Relaxed crystal structures

NaMg4Pd5 (P4/mmm), relaxed in r2SCAN:
{"group": "P4/mmm", "cell": {"a": 3.045, "c": 17.446}, "sites": [["Na", "1a", 0, 0, 0], ["Mg", "2g", 0, 0, 0.2102], ["Mg", "2g", 0, 0, 0.4037], ["Pd", "1d", 0.5, 0.5, 0.5], ["Pd", "2h", 0.5, 0.5, 0.1208], ["Pd", "2h", 0.5, 0.5, 0.3083]]}

NaMg4Pd5 (P4/mmm), relaxed in PBEsol:
{"group": "P4/mmm", "cell": {"a": 3.024, "c": 17.562}, "sites": [["Na", "1a", 0, 0, 0], ["Mg", "2g", 0, 0, 0.2107], ["Mg", "2g", 0, 0, 0.4037], ["Pd", "1d", 0.5, 0.5, 0.5], ["Pd", "2h", 0.5, 0.5, 0.1211], ["Pd", "2h", 0.5, 0.5, 0.3084]]}

SmMg2Pt (Cmcm), relaxed in r2SCAN:
{"group": "Cmcm", "cell": {"a": 4.217, "b": 10.241, "c": 8.246}, "sites": [["Sm", "4c", 0, 0.0609, 0.25], ["Mg", "8f", 0, 0.347, 0.0547], ["Pt", "4c", 0, 0.7697, 0.25]]}

MgPd5Ag2 (I4/mmm), relaxed in r2SCAN:
{"group": "I4/mmm", "cell": {"a": 3.95, "c": 16.007}, "sites": [["Mg", "2a", 0, 0, 0], ["Pd", "2b", 0, 0, 0.5], ["Pd", "8g", 0, 0.5, 0.1215], ["Ag", "4e", 0, 0, 0.2498]]}

PtCdAl2 (Cmcm), relaxed in r2SCAN:
{"group": "Cmcm", "cell": {"a": 3.906, "b": 9.453, "c": 7.632}, "sites": [["Cd", "4c", 0, 0.0602, 0.25], ["Pt", "4c", 0, 0.7752, 0.25], ["Al", "8f", 0, 0.3524, 0.0508]]}
